Relaxed crystal structures

AgZnInS3 (Cm), relaxed in r2SCAN:
{"group": "Cm", "cell": {"a": 13.319, "b": 3.96, "c": 5.752, "beta": 115.61}, "sites": [["Ag", "2a", 0, 0, 0], ["Zn", "2a", 0.3416, 0, 0.333], ["In", "2a", 0.6703, 0, 0.6736], ["S", "2a", 0.1819, 0, 0.4198], ["S", "2a", 0.4973, 0, 0.7187], ["S", "2a", 0.8324, 0, 0.1025]]}
